Relaxed structures from a DFT study of a neutral Si atom on P's site in H-covered InP(001)-2×2

They can include metastable forms and reference structures, such as a clean host or a free molecule. Learned potentials proposed many of the starting structures, and made any amorphous part.

A slab (H16In56P63Si), relaxed in r2SCAN+rVV10 with the first 28 atoms held:
136
Lattice="11.7716 0 0 0 11.7716 0 0 0 35" pbc="T T F"
H 0.703 0.703 6
H 6.588 0.703 6
H 2.24 2.24 6
H 8.126 2.24 6
H 5.183 5.183 6
H 11.069 5.183 6
H 0.703 6.588 6
H 6.588 6.588 6
H 2.24 8.126 6
H 8.126 8.126 6
H 5.183 11.069 6
H 11.069 11.069 6
P 1.472 1.472 6.929
P 7.357 1.472 6.929
P 4.414 4.414 6.929
P 10.3 4.414 6.929
P 1.472 7.357 6.929
P 7.357 7.357 6.929
P 4.414 10.3 6.929
P 10.3 10.3 6.929
In 2.943 0 8.4
In 8.829 0 8.4
In 0 2.943 8.4
In 5.886 2.943 8.4
In 2.943 5.886 8.4
In 8.829 5.886 8.4
In 0 8.829 8.4
In 5.886 8.829 8.4
P 4.408 1.507 9.871
P 10.289 1.51 9.871
P 1.508 4.408 9.871
P 7.393 4.405 9.871
P 4.405 7.393 9.871
P 10.297 7.391 9.872
P 1.51 10.289 9.871
P 7.391 10.297 9.871
In 0.029 0.028 11.306
In 5.916 0.034 11.322
In 0.035 5.916 11.322
In 5.914 5.913 11.313
In 3.007 3.007 11.378
In 8.886 3.003 11.386
In 3.003 8.886 11.386
In 8.892 8.892 11.371
P 1.504 1.503 12.785
P 7.391 1.505 12.814
P 4.472 4.472 12.836
P 10.358 4.471 12.838
P 1.506 7.391 12.814
P 7.394 7.394 12.785
P 4.471 10.358 12.838
P 10.358 10.357 12.831
In 8.871 0.043 14.298
In 2.968 0.051 14.285
In 0.049 2.966 14.285
In 5.928 2.983 14.306
In 2.985 5.93 14.306
In 8.864 5.946 14.284
In 0.041 8.87 14.298
In 5.944 8.862 14.284
P 4.428 1.52 15.759
P 10.357 1.5 15.773
P 1.52 4.427 15.754
P 7.4 4.481 15.753
P 4.481 7.401 15.757
P 10.324 7.418 15.773
P 7.418 10.323 15.768
P 1.5 10.357 15.769
In 5.927 0.046 17.195
In 8.862 2.989 17.203
In 0.05 5.923 17.195
In 2.985 8.865 17.203
In 0.038 0.035 17.285
In 3.001 3.005 17.287
In 5.909 5.906 17.278
In 8.874 8.876 17.292
P 7.41 1.5 18.662
P 10.344 4.457 18.656
P 1.499 7.41 18.663
P 4.457 10.343 18.657
P 1.508 1.508 18.775
Si 4.458 4.458 18.811
P 7.401 7.401 18.774
P 10.343 10.343 18.791
In 3.037 0.012 20.189
In 8.835 0.09 20.193
In 5.959 2.937 20.185
In 0 3.024 20.189
In 8.912 5.887 20.188
In 2.952 5.972 20.185
In 0.077 8.821 20.194
In 5.875 8.899 20.188
P 4.543 1.419 21.699
P 10.27 1.589 21.685
P 7.493 4.366 21.669
P 1.419 4.545 21.67
P 10.413 7.322 21.685
P 4.368 7.492 21.698
P 1.591 10.268 21.657
P 7.322 10.414 21.656
In 0.055 0.034 22.935
In 2.975 2.994 22.914
In 5.938 5.917 22.912
In 8.857 8.878 22.936
In 5.937 0.014 23.329
In 8.87 3.004 23.33
In 0.042 5.908 23.33
In 2.976 8.897 23.329
P 1.517 1.517 24.34
P 4.456 4.456 24.325
P 7.395 7.394 24.34
P 10.342 10.341 24.338
P 7.403 1.509 24.889
P 10.342 4.456 24.916
P 1.51 7.402 24.889
P 4.456 10.341 24.915
In 5.669 3.05 26.047
In 3.244 5.861 26.048
In 2.919 0.306 26.067
In 0.113 2.725 26.068
In 8.799 6.187 26.068
In 5.994 8.605 26.067
In 11.554 8.937 26.064
In 9.131 11.747 26.064
P 2.277 3.702 27.251
P 6.635 5.21 27.25
P 8.156 9.584 27.253
P 0.757 11.1 27.253
P 10.976 0.879 27.618
P 3.829 2.153 27.615
P 5.083 6.759 27.616
P 9.708 8.033 27.618
H 1.945 4.044 28.584
H 6.966 4.869 28.584
H 7.822 9.922 28.586
H 1.091 10.762 28.587

A slab (H16In56P63Si, net moment 0.8 μB), relaxed in r2SCAN+rVV10 with the first 28 atoms held:
136
Lattice="11.7716 0 0 0 11.7716 0 0 0 35" pbc="T T F"
H 0.703 0.703 6
H 6.588 0.703 6
H 2.24 2.24 6
H 8.126 2.24 6
H 5.183 5.183 6
H 11.069 5.183 6
H 0.703 6.588 6
H 6.588 6.588 6
H 2.24 8.126 6
H 8.126 8.126 6
H 5.183 11.069 6
H 11.069 11.069 6
P 1.472 1.472 6.929
P 7.357 1.472 6.929
P 4.414 4.414 6.929
P 10.3 4.414 6.929
P 1.472 7.357 6.929
P 7.357 7.357 6.929
P 4.414 10.3 6.929
P 10.3 10.3 6.929
In 2.943 0 8.4
In 8.829 0 8.4
In 0 2.943 8.4
In 5.886 2.943 8.4
In 2.943 5.886 8.4
In 8.829 5.886 8.4
In 0 8.829 8.4
In 5.886 8.829 8.4
P 4.414 1.502 9.872
P 10.285 1.514 9.871
P 1.505 4.411 9.872
P 7.4 4.399 9.871
P 4.402 7.396 9.871
P 10.297 7.391 9.872
P 1.51 10.288 9.871
P 7.388 10.3 9.871
In 0.025 0.029 11.3
In 5.918 0.032 11.334
In 0.032 5.917 11.326
In 5.915 5.91 11.3
In 3.013 3.008 11.366
In 8.892 3.006 11.399
In 3.005 8.891 11.39
In 8.893 8.898 11.366
P 1.507 1.506 12.764
P 7.393 1.507 12.825
P 4.474 4.471 12.827
P 1.507 7.393 12.818
P 7.392 7.392 12.764
P 10.357 10.36 12.827
P 10.362 4.476 12.857
P 4.469 10.355 12.856
In 8.877 0.042 14.31
In 2.954 0.062 14.283
In 0.077 2.967 14.282
In 5.926 2.989 14.31
In 2.992 5.926 14.297
In 8.855 5.964 14.282
In 5.947 8.838 14.283
In 0.039 8.876 14.297
P 4.418 1.526 15.754
P 10.38 1.511 15.754
P 1.541 4.435 15.769
P 7.396 4.495 15.751
P 4.476 7.381 15.773
P 10.322 7.426 15.773
P 7.412 10.302 15.751
P 1.495 10.362 15.77
In 5.932 0.042 17.183
In 8.869 2.987 17.191
In 0.046 5.928 17.187
In 2.984 8.873 17.196
In 0.033 0.044 17.294
In 2.997 2.987 17.3
In 5.932 5.916 17.294
In 8.87 8.886 17.3
Si 7.4 1.514 18.631
P 10.354 4.468 18.646
P 1.514 7.399 18.649
P 4.451 10.336 18.646
P 1.514 1.514 18.786
P 4.459 4.46 18.802
P 7.4 7.4 18.786
P 10.346 10.344 18.802
In 3.046 0.007 20.19
In 8.816 0.111 20.211
In 5.984 2.917 20.211
In 11.756 3.023 20.189
In 8.92 5.881 20.189
In 2.945 5.983 20.195
In 0.086 8.818 20.195
In 5.882 8.92 20.19
P 4.517 1.443 21.705
P 10.284 1.587 21.704
P 7.474 4.395 21.677
P 1.435 4.534 21.655
P 10.419 7.321 21.682
P 4.383 7.48 21.682
P 1.596 10.266 21.655
P 7.329 10.405 21.678
In 0.066 0.031 22.949
In 2.964 2.998 22.95
In 5.937 5.932 22.949
In 8.865 8.868 22.95
In 5.938 0.025 23.327
In 8.865 3.005 23.327
In 0.055 5.914 23.327
In 2.975 8.887 23.327
P 4.455 4.46 24.342
P 10.347 10.341 24.342
P 1.514 1.514 24.36
P 7.4 7.4 24.361
P 7.401 1.515 24.89
P 10.346 4.46 24.903
P 1.515 7.4 24.892
P 4.456 10.341 24.904
In 2.922 0.303 26.082
In 0.108 2.727 26.082
In 5.672 3.055 26.066
In 3.245 5.86 26.072
In 8.804 6.185 26.083
In 5.998 8.616 26.083
In 11.558 8.941 26.072
In 9.131 11.746 26.067
P 2.272 3.702 27.255
P 6.644 5.209 27.257
P 8.158 9.592 27.257
P 0.759 11.099 27.255
P 10.97 0.879 27.62
P 3.832 2.151 27.62
P 5.088 6.765 27.619
P 9.714 8.036 27.619
H 1.943 4.041 28.589
H 6.97 4.867 28.591
H 7.833 9.934 28.591
H 1.088 10.761 28.59

A slab (H16In56P63Si, net moment 0.7 μB), relaxed in r2SCAN+rVV10 with the first 28 atoms held:
136
Lattice="11.7716 0 0 0 11.7716 0 0 0 35" pbc="T T F"
H 0.703 0.703 6
H 6.588 0.703 6
H 2.24 2.24 6
H 8.126 2.24 6
H 5.183 5.183 6
H 11.069 5.183 6
H 0.703 6.588 6
H 6.588 6.588 6
H 2.24 8.126 6
H 8.126 8.126 6
H 5.183 11.069 6
H 11.069 11.069 6
P 1.472 1.472 6.929
P 7.357 1.472 6.929
P 4.414 4.414 6.929
P 10.3 4.414 6.929
P 1.472 7.357 6.929
P 7.357 7.357 6.929
P 4.414 10.3 6.929
P 10.3 10.3 6.929
In 2.943 0 8.4
In 8.829 0 8.4
In 0 2.943 8.4
In 5.886 2.943 8.4
In 2.943 5.886 8.4
In 8.829 5.886 8.4
In 0 8.829 8.4
In 5.886 8.829 8.4
P 4.414 1.502 9.872
P 10.285 1.513 9.871
P 1.506 4.411 9.871
P 7.4 4.398 9.871
P 4.403 7.396 9.871
P 10.297 7.391 9.872
P 1.511 10.287 9.871
P 7.389 10.299 9.871
In 0.025 0.028 11.3
In 5.918 0.031 11.334
In 0.032 5.916 11.326
In 5.915 5.909 11.299
In 3.013 3.007 11.367
In 8.892 3.005 11.399
In 3.006 8.891 11.391
In 8.894 8.898 11.367
P 1.507 1.505 12.763
P 7.394 1.506 12.825
P 4.475 4.471 12.828
P 1.508 7.392 12.818
P 7.393 7.391 12.763
P 10.358 10.36 12.828
P 10.363 4.475 12.857
P 4.471 10.355 12.857
In 8.877 0.041 14.311
In 2.954 0.062 14.283
In 0.078 2.965 14.282
In 5.927 2.987 14.31
In 2.992 5.926 14.298
In 8.855 5.963 14.282
In 5.949 8.837 14.283
In 0.04 8.874 14.298
P 4.418 1.525 15.755
P 10.38 1.511 15.756
P 1.541 4.434 15.768
P 7.396 4.495 15.751
P 4.476 7.381 15.773
P 10.322 7.425 15.773
P 7.412 10.301 15.751
P 1.496 10.361 15.77
In 5.931 0.041 17.183
In 8.869 2.989 17.192
In 0.047 5.927 17.186
In 2.985 8.873 17.196
In 0.033 0.041 17.294
In 2.998 2.988 17.3
In 5.931 5.915 17.293
In 8.872 8.885 17.301
Si 7.404 1.509 18.632
P 10.355 4.467 18.648
P 1.515 7.397 18.649
P 4.452 10.336 18.648
P 1.515 1.513 18.785
P 4.456 4.462 18.802
P 7.401 7.398 18.785
P 10.35 10.34 18.804
In 3.046 0.006 20.19
In 8.819 0.11 20.203
In 5.986 2.911 20.196
In 11.757 3.02 20.189
In 8.921 5.881 20.19
In 2.945 5.983 20.195
In 0.088 8.814 20.194
In 5.883 8.918 20.19
P 4.52 1.442 21.702
P 10.286 1.583 21.704
P 7.474 4.39 21.672
P 1.436 4.532 21.655
P 10.419 7.321 21.684
P 4.386 7.478 21.684
P 1.597 10.263 21.655
P 7.331 10.403 21.676
In 0.068 0.028 22.948
In 2.967 2.996 22.947
In 5.942 5.925 22.944
In 8.864 8.868 22.951
In 5.94 0.023 23.321
In 8.866 3.003 23.322
In 0.056 5.912 23.324
In 2.977 8.886 23.325
P 4.456 4.459 24.34
P 10.348 10.338 24.342
P 1.518 1.513 24.359
P 7.401 7.396 24.359
P 7.403 1.513 24.888
P 10.347 4.457 24.902
P 1.517 7.399 24.892
P 4.458 10.34 24.903
In 2.926 0.302 26.079
In 0.109 2.724 26.078
In 5.673 3.052 26.062
In 3.248 5.86 26.069
In 8.808 6.184 26.079
In 5.998 8.613 26.079
In 11.559 8.938 26.07
In 9.133 11.746 26.063
P 2.275 3.699 27.257
P 6.644 5.209 27.259
P 8.161 9.588 27.258
P 0.759 11.099 27.258
P 10.973 0.877 27.622
P 3.834 2.15 27.622
P 5.091 6.763 27.621
P 9.715 8.034 27.621
H 1.945 4.04 28.591
H 6.97 4.865 28.593
H 7.834 9.93 28.592
H 1.09 10.76 28.592

A slab (H16In56P63Si, net moment 0.6 μB), relaxed in r2SCAN+rVV10 with the first 28 atoms held:
136
Lattice="11.7716 0 0 0 11.7716 0 0 0 35" pbc="T T F"
H 0.703 0.703 6
H 6.588 0.703 6
H 2.24 2.24 6
H 8.126 2.24 6
H 5.183 5.183 6
H 11.069 5.183 6
H 0.703 6.588 6
H 6.588 6.588 6
H 2.24 8.126 6
H 8.126 8.126 6
H 5.183 11.069 6
H 11.069 11.069 6
P 1.472 1.472 6.929
P 7.357 1.472 6.929
P 4.414 4.414 6.929
P 10.3 4.414 6.929
P 1.472 7.357 6.929
P 7.357 7.357 6.929
P 4.414 10.3 6.929
P 10.3 10.3 6.929
In 2.943 0 8.4
In 8.829 0 8.4
In 0 2.943 8.4
In 5.886 2.943 8.4
In 2.943 5.886 8.4
In 8.829 5.886 8.4
In 0 8.829 8.4
In 5.886 8.829 8.4
P 4.411 1.501 9.872
P 10.288 1.513 9.872
P 1.502 4.411 9.861
P 7.396 4.404 9.875
P 4.403 7.397 9.872
P 10.3 7.39 9.871
P 1.51 10.291 9.875
P 7.388 10.297 9.859
In 0.025 0.031 11.31
In 5.913 0.016 11.322
In 0.037 5.914 11.323
In 5.913 5.915 11.317
In 2.992 2.999 11.365
In 8.889 3.005 11.402
In 3.003 8.888 11.394
In 8.889 8.898 11.362
P 1.499 1.506 12.791
P 7.381 1.489 12.801
P 4.456 4.46 12.816
P 10.368 4.482 12.845
P 1.507 7.39 12.82
P 7.396 7.409 12.77
P 10.354 10.358 12.829
P 4.468 10.354 12.861
In 8.867 0.045 14.3
In 2.958 0.056 14.299
In 0.046 2.968 14.301
In 5.933 2.984 14.297
In 2.994 5.923 14.303
In 8.834 5.937 14.295
In 5.942 8.838 14.302
In 0.039 8.872 14.298
P 4.421 1.526 15.769
P 10.359 1.489 15.783
P 1.529 4.435 15.772
Si 7.372 4.479 15.772
P 4.461 7.388 15.789
P 10.322 7.428 15.764
P 7.413 10.32 15.771
P 1.49 10.359 15.774
In 5.92 0.042 17.192
In 8.853 2.987 17.205
In 0.024 5.921 17.189
In 2.975 8.875 17.205
In 0.035 0.035 17.298
In 2.987 2.992 17.298
In 5.931 5.909 17.309
In 8.861 8.864 17.296
P 7.397 1.492 18.67
P 10.347 4.447 18.67
P 1.499 7.395 18.654
P 4.448 10.345 18.661
P 1.505 1.516 18.788
P 4.428 4.466 18.816
P 7.38 7.418 18.808
P 10.331 10.341 18.793
In 3.026 0.007 20.194
In 8.819 0.08 20.21
In 5.956 2.93 20.184
In 11.763 3.024 20.207
In 8.913 5.892 20.183
In 2.919 5.979 20.209
In 0.07 8.816 20.193
In 5.868 8.922 20.21
P 7.466 4.379 21.649
P 4.522 1.439 21.687
P 10.257 1.588 21.687
P 1.422 4.534 21.68
P 10.407 7.323 21.686
P 4.366 7.479 21.688
P 1.58 10.265 21.655
P 7.31 10.42 21.682
In 0.042 0.03 22.938
In 2.969 2.994 22.943
In 5.927 5.916 22.929
In 8.851 8.874 22.944
In 5.927 0.036 23.335
In 8.844 3.002 23.322
In 0.037 5.917 23.335
In 2.959 8.887 23.328
P 1.503 1.512 24.34
P 4.45 4.458 24.34
P 7.386 7.393 24.34
P 10.333 10.341 24.341
P 7.389 1.52 24.896
P 10.325 4.456 24.897
P 1.501 7.403 24.895
P 4.442 10.344 24.896
In 2.903 0.303 26.072
In 0.098 2.726 26.066
In 5.66 3.058 26.073
In 3.233 5.861 26.065
In 8.787 6.186 26.073
In 5.984 8.612 26.065
In 11.544 8.942 26.073
In 9.119 11.747 26.066
P 2.255 3.704 27.242
P 8.141 9.589 27.242
P 0.746 11.1 27.249
P 6.63 5.215 27.253
P 10.96 0.884 27.61
P 3.812 2.149 27.61
P 5.073 6.772 27.611
P 9.696 8.034 27.611
H 1.921 4.041 28.575
H 6.962 4.883 28.589
H 7.805 9.925 28.575
H 1.079 10.768 28.584

A slab (H16In56P63Si, net moment 0.5 μB), relaxed in r2SCAN+rVV10 with the first 28 atoms held:
136
Lattice="11.7716 0 0 0 11.7716 0 0 0 35" pbc="T T F"
H 0.703 0.703 6
H 6.588 0.703 6
H 2.24 2.24 6
H 8.126 2.24 6
H 5.183 5.183 6
H 11.069 5.183 6
H 0.703 6.588 6
H 6.588 6.588 6
H 2.24 8.126 6
H 8.126 8.126 6
H 5.183 11.069 6
H 11.069 11.069 6
P 1.472 1.472 6.929
P 7.357 1.472 6.929
P 4.414 4.414 6.929
P 10.3 4.414 6.929
P 1.472 7.357 6.929
P 7.357 7.357 6.929
P 4.414 10.3 6.929
P 10.3 10.3 6.929
In 2.943 0 8.4
In 8.829 0 8.4
In 0 2.943 8.4
In 5.886 2.943 8.4
In 2.943 5.886 8.4
In 8.829 5.886 8.4
In 0 8.829 8.4
In 5.886 8.829 8.4
P 4.411 1.5 9.872
P 10.288 1.512 9.872
P 1.503 4.411 9.861
P 7.397 4.403 9.875
P 4.403 7.397 9.872
P 10.3 7.389 9.871
P 1.51 10.291 9.875
P 7.388 10.297 9.86
In 0.025 0.029 11.311
In 5.913 0.016 11.323
In 0.037 5.912 11.323
In 5.913 5.915 11.316
In 2.992 2.998 11.364
In 8.889 3.003 11.402
In 3.003 8.888 11.394
In 8.889 8.897 11.362
P 1.499 1.505 12.791
P 7.381 1.488 12.803
P 4.456 4.459 12.815
P 10.369 4.48 12.845
P 1.507 7.389 12.82
P 7.396 7.408 12.77
P 10.354 10.356 12.829
P 4.468 10.353 12.861
In 8.868 0.044 14.302
In 2.959 0.055 14.299
In 0.046 2.966 14.302
In 5.932 2.986 14.295
In 2.994 5.922 14.303
In 8.833 5.934 14.292
In 5.942 8.837 14.302
In 0.038 8.87 14.298
P 4.423 1.525 15.769
P 10.362 1.485 15.785
P 1.53 4.433 15.772
Si 7.375 4.476 15.775
P 4.46 7.387 15.789
P 10.321 7.424 15.765
P 7.414 10.318 15.771
P 1.491 10.356 15.775
In 5.922 0.04 17.193
In 8.854 2.986 17.201
In 0.024 5.917 17.19
In 2.975 8.873 17.205
In 0.037 0.031 17.298
In 2.988 2.989 17.298
In 5.93 5.906 17.303
In 8.862 8.861 17.296
P 7.401 1.489 18.67
P 10.349 4.443 18.671
P 1.5 7.392 18.654
P 4.45 10.342 18.661
P 1.507 1.512 18.789
P 4.43 4.464 18.815
P 7.381 7.413 18.806
P 10.333 10.336 18.794
In 3.028 0.003 20.194
In 8.82 0.076 20.209
In 5.958 2.927 20.182
In 11.765 3.02 20.206
In 8.914 5.888 20.181
In 2.921 5.976 20.208
In 0.072 8.812 20.193
In 5.87 8.918 20.208
P 7.468 4.375 21.648
P 4.525 1.436 21.687
P 10.259 1.583 21.687
P 1.425 4.53 21.68
P 10.408 7.319 21.686
P 4.368 7.475 21.687
P 1.582 10.261 21.655
P 7.312 10.416 21.682
In 0.044 0.026 22.937
In 2.971 2.99 22.943
In 5.929 5.912 22.928
In 8.853 8.871 22.944
In 5.929 0.032 23.334
In 8.846 2.998 23.32
In 0.039 5.913 23.333
In 2.961 8.883 23.327
P 1.505 1.508 24.34
P 4.453 4.454 24.34
P 7.388 7.389 24.34
P 10.335 10.337 24.341
P 7.391 1.516 24.896
P 10.327 4.452 24.897
P 1.503 7.398 24.895
P 4.444 10.34 24.896
In 2.906 0.299 26.071
In 0.1 2.722 26.065
In 5.662 3.054 26.072
In 3.236 5.857 26.064
In 8.79 6.182 26.072
In 5.986 8.607 26.064
In 11.546 8.937 26.072
In 9.121 11.743 26.065
P 2.258 3.7 27.242
P 8.143 9.585 27.243
P 0.747 11.096 27.25
P 6.632 5.212 27.254
P 10.963 0.88 27.611
P 3.814 2.145 27.612
P 5.075 6.768 27.613
P 9.698 8.03 27.612
H 1.924 4.036 28.576
H 6.963 4.881 28.59
H 7.808 9.92 28.576
H 1.08 10.765 28.585

A slab (H16In56P63Si, net moment 0.5 μB), relaxed in r2SCAN+rVV10 with the first 28 atoms held:
136
Lattice="11.7716 0 0 0 11.7716 0 0 0 35" pbc="T T F"
H 0.703 0.703 6
H 6.588 0.703 6
H 2.24 2.24 6
H 8.126 2.24 6
H 5.183 5.183 6
H 11.069 5.183 6
H 0.703 6.588 6
H 6.588 6.588 6
H 2.24 8.126 6
H 8.126 8.126 6
H 5.183 11.069 6
H 11.069 11.069 6
P 1.472 1.472 6.929
P 7.357 1.472 6.929
P 4.414 4.414 6.929
P 10.3 4.414 6.929
P 1.472 7.357 6.929
P 7.357 7.357 6.929
P 4.414 10.3 6.929
P 10.3 10.3 6.929
In 2.943 0 8.4
In 8.829 0 8.4
In 0 2.943 8.4
In 5.886 2.943 8.4
In 2.943 5.886 8.4
In 8.829 5.886 8.4
In 0 8.829 8.4
In 5.886 8.829 8.4
P 4.411 1.503 9.861
P 10.291 1.51 9.875
P 1.501 4.411 9.872
P 7.397 4.402 9.872
P 4.404 7.396 9.876
P 10.297 7.388 9.86
P 1.513 10.288 9.872
P 7.39 10.3 9.871
In 0.031 0.025 11.31
In 5.914 0.037 11.323
In 0.016 5.912 11.323
In 5.916 5.913 11.317
In 2.999 2.993 11.365
In 8.888 3.004 11.394
In 3.005 8.89 11.402
In 8.898 8.89 11.362
P 1.506 1.499 12.791
P 7.39 1.507 12.82
P 4.46 4.457 12.816
P 1.489 7.381 12.802
P 7.408 7.396 12.77
P 4.482 10.368 12.845
P 10.357 10.354 12.829
P 10.354 4.468 12.861
In 2.97 0.048 14.301
In 8.874 0.04 14.298
In 0.054 2.957 14.299
In 5.921 2.993 14.303
In 2.986 5.935 14.297
In 8.84 5.943 14.302
In 5.935 8.832 14.295
In 0.043 8.866 14.3
P 4.436 1.529 15.775
P 10.358 1.49 15.778
P 1.527 4.421 15.765
P 7.388 4.461 15.785
Si 4.478 7.374 15.778
P 10.32 7.413 15.775
P 7.428 10.321 15.761
P 1.488 10.36 15.779
In 5.924 0.02 17.189
In 8.871 2.979 17.205
In 0.045 5.917 17.192
In 2.984 8.857 17.203
In 0.037 0.033 17.298
In 2.989 2.99 17.298
In 5.912 5.928 17.308
In 8.861 8.864 17.296
P 7.394 1.499 18.654
P 10.345 4.449 18.661
P 1.491 7.398 18.67
P 4.446 10.348 18.67
P 1.515 1.505 18.788
P 4.466 4.428 18.815
P 7.418 7.38 18.807
P 10.34 10.331 18.794
In 3.036 0.004 20.207
In 8.828 0.083 20.193
In 5.967 2.908 20.209
In 11.766 3.015 20.194
In 8.934 5.881 20.21
In 2.941 5.968 20.183
In 0.067 8.807 20.21
In 5.88 8.901 20.182
P 4.532 1.424 21.708
P 10.266 1.579 21.681
P 7.48 4.364 21.66
P 1.437 4.524 21.66
P 10.418 7.312 21.71
P 4.38 7.465 21.675
P 1.589 10.256 21.659
P 7.321 10.409 21.659
In 0.05 0.022 22.937
In 2.973 2.99 22.943
In 5.936 5.908 22.928
In 8.854 8.872 22.944
In 5.944 0.011 23.334
In 8.86 2.986 23.328
In 0.062 5.901 23.335
In 2.975 8.871 23.321
P 1.511 1.504 24.34
P 4.458 4.451 24.34
P 7.392 7.386 24.34
P 10.341 10.334 24.341
P 7.403 1.501 24.895
P 10.344 4.443 24.896
P 1.52 7.389 24.896
P 4.455 10.325 24.896
In 2.916 0.289 26.065
In 0.111 2.713 26.073
In 5.671 3.043 26.065
In 3.249 5.85 26.073
In 8.801 6.175 26.064
In 5.995 8.597 26.073
In 11.557 8.928 26.065
In 9.132 11.735 26.072
P 2.272 3.69 27.245
P 6.647 5.198 27.247
P 8.156 9.574 27.245
P 0.76 11.084 27.245
P 10.977 0.869 27.615
P 3.827 2.132 27.606
P 5.091 6.754 27.619
P 9.712 8.018 27.606
H 1.94 4.022 28.581
H 6.984 4.862 28.58
H 7.824 9.906 28.581
H 1.097 10.749 28.579

A slab (H16In56P63Si, net moment 0.4 μB), relaxed in r2SCAN+rVV10 with the first 28 atoms held:
136
Lattice="11.7716 0 0 0 11.7716 0 0 0 35" pbc="T T F"
H 0.703 0.703 6
H 6.588 0.703 6
H 2.24 2.24 6
H 8.126 2.24 6
H 5.183 5.183 6
H 11.069 5.183 6
H 0.703 6.588 6
H 6.588 6.588 6
H 2.24 8.126 6
H 8.126 8.126 6
H 5.183 11.069 6
H 11.069 11.069 6
P 1.472 1.472 6.929
P 7.357 1.472 6.929
P 4.414 4.414 6.929
P 10.3 4.414 6.929
P 1.472 7.357 6.929
P 7.357 7.357 6.929
P 4.414 10.3 6.929
P 10.3 10.3 6.929
In 2.943 0 8.4
In 8.829 0 8.4
In 0 2.943 8.4
In 5.886 2.943 8.4
In 2.943 5.886 8.4
In 8.829 5.886 8.4
In 0 8.829 8.4
In 5.886 8.829 8.4
P 4.411 1.503 9.861
P 10.291 1.51 9.875
P 1.5 4.412 9.872
P 7.397 4.403 9.872
P 4.403 7.397 9.876
P 10.297 7.388 9.86
P 1.511 10.289 9.872
P 7.389 10.3 9.871
In 0.029 0.025 11.311
In 5.913 0.037 11.323
In 0.016 5.913 11.324
In 5.915 5.913 11.316
In 2.998 2.992 11.364
In 8.887 3.003 11.394
In 3.003 8.89 11.402
In 8.897 8.889 11.362
P 1.504 1.5 12.792
P 7.388 1.507 12.82
P 4.459 4.456 12.815
P 1.488 7.382 12.803
P 7.407 7.396 12.77
P 4.479 10.369 12.845
P 10.356 10.354 12.829
P 10.353 4.468 12.862
In 2.966 0.047 14.303
In 8.871 0.039 14.298
In 0.053 2.957 14.299
In 5.92 2.992 14.303
In 2.988 5.934 14.294
In 8.838 5.943 14.303
In 5.931 8.831 14.292
In 0.042 8.867 14.302
P 4.433 1.53 15.775
P 10.355 1.491 15.779
P 1.526 4.423 15.766
P 7.386 4.46 15.785
Si 4.475 7.376 15.781
P 10.317 7.414 15.775
P 7.423 10.321 15.761
P 1.483 10.363 15.782
In 5.919 0.021 17.19
In 8.869 2.979 17.205
In 0.043 5.919 17.193
In 2.981 8.858 17.199
In 0.033 0.035 17.299
In 2.986 2.991 17.298
In 5.908 5.927 17.302
In 8.858 8.864 17.296
P 7.391 1.501 18.654
P 10.341 4.451 18.661
P 1.488 7.402 18.67
P 4.441 10.35 18.671
P 1.511 1.507 18.789
P 4.463 4.43 18.815
P 7.413 7.38 18.806
P 10.335 10.333 18.794
In 3.032 0.006 20.206
In 8.823 0.084 20.192
In 5.963 2.909 20.208
In 11.762 3.017 20.193
In 8.929 5.883 20.208
In 2.938 5.97 20.181
In 0.063 8.808 20.209
In 5.875 8.902 20.18
P 4.528 1.427 21.708
P 10.261 1.581 21.681
P 7.476 4.366 21.66
P 1.433 4.527 21.659
P 10.413 7.314 21.71
P 4.376 7.467 21.674
P 1.584 10.258 21.659
P 7.316 10.41 21.658
In 0.045 0.025 22.937
In 2.969 2.992 22.942
In 5.931 5.91 22.927
In 8.849 8.874 22.943
In 5.939 0.012 23.333
In 8.855 2.988 23.326
In 0.058 5.903 23.333
In 2.97 8.873 23.319
P 1.506 1.506 24.34
P 4.454 4.453 24.34
P 7.387 7.389 24.34
P 10.336 10.336 24.34
P 7.398 1.503 24.895
P 10.339 4.445 24.896
P 1.515 7.392 24.895
P 4.451 10.327 24.896
In 2.912 0.292 26.063
In 0.106 2.716 26.071
In 5.666 3.045 26.064
In 3.244 5.853 26.071
In 8.797 6.177 26.063
In 5.99 8.599 26.072
In 11.552 8.931 26.064
In 9.128 11.737 26.071
P 2.267 3.692 27.245
P 6.642 5.201 27.248
P 8.151 9.576 27.245
P 0.755 11.087 27.246
P 10.972 0.871 27.616
P 3.822 2.135 27.607
P 5.087 6.755 27.62
P 9.707 8.02 27.607
H 1.936 4.024 28.581
H 6.98 4.864 28.581
H 7.819 9.908 28.581
H 1.092 10.751 28.579
